ZrSeF2 (P4/mmm)

This crystal was derived from HfSeF2 (P4/mmm; itself a randomly generated crystal) by replacing Hf by Zr.

How was it computed?
The geometry is from PBE (our DFT code, 420 eV cutoff) under symmetry constraints. Single-point runs followed with G0W0@PBE (ABINIT). Values from the machine-learned potential SevenNet-0 and r2SCAN (our DFT code) follow a separate relaxation.

Computing times, on virtual CPUs of a shared Intel Xeon (Granite Rapids) server
Method | k-points | One run
PBE (our DFT code) | 8×8×7 | 20 s on 1 CPU
r2SCAN (our DFT code) | 8×8×7 | 14 s on 1 CPU
HSE06 (our DFT code) | 5×5×4 | 1.9 min on 1 CPU
G0W0@PBE (ABINIT) | 4×4×3 | not given
SevenNet-0 | n/a | under 1 s on 1 CPU
One run is the wall time to compute the 4-atom cell from scratch, at fixed geometry with those k-points, plus any analysis of its bands, orbitals and charges, which differs between methods.

The G0W0@PBE gap is rough, as its k-mesh is coarse.

Where are the atoms?
The crystal is tetragonal (P4/mmm). Its primitive cell in fractional coordinates:
a, b, c = 4.206, 4.206, 5.144 Å; α, β, γ = 90°, 90°, 90°
F 0 0.5 0.5
F 0.5 0 0.5
Se 0.5 0.5 0
Zr 0.5 0.5 0.5

Zr has 4 F at 2.10 and 2 Se at 2.57 Å.

What does the calculation predict?
Property | Method and value
Band gap (eV) | PBE gives 0.74, G0W0@PBE gives 1.91, r2SCAN gives 1.00
Formation energy (eV/atom) | PBE gives −2.666, SevenNet-0 gives −2.614, r2SCAN gives −2.928
Volume per atom (Å³) | PBE gives 22.75, SevenNet-0 gives 22.85, r2SCAN gives 22.29
Bulk modulus (GPa) | PBE gives 81, SevenNet-0 gives 103, r2SCAN gives 90
Harmonic-mean hole mass (m_e) | PBE gives 0.34, r2SCAN gives 0.38
Shear modulus (GPa) | PBE gives 38, SevenNet-0 gives 41, r2SCAN gives 41
Highest TO phonon at Γ (cm⁻¹) | PBE gives 391, SevenNet-0 gives 408, r2SCAN gives 425

In PBE the gap is indirect; the valence edge is mainly Se p; the conduction edge is mainly Zr d.

What is known of its stability?
At 0 K, PBE finds it unstable, with imaginary vibration at the zone centre (down to 92i cm⁻¹), though LDA in the program VASP finds no imaginary vibration at the zone centre.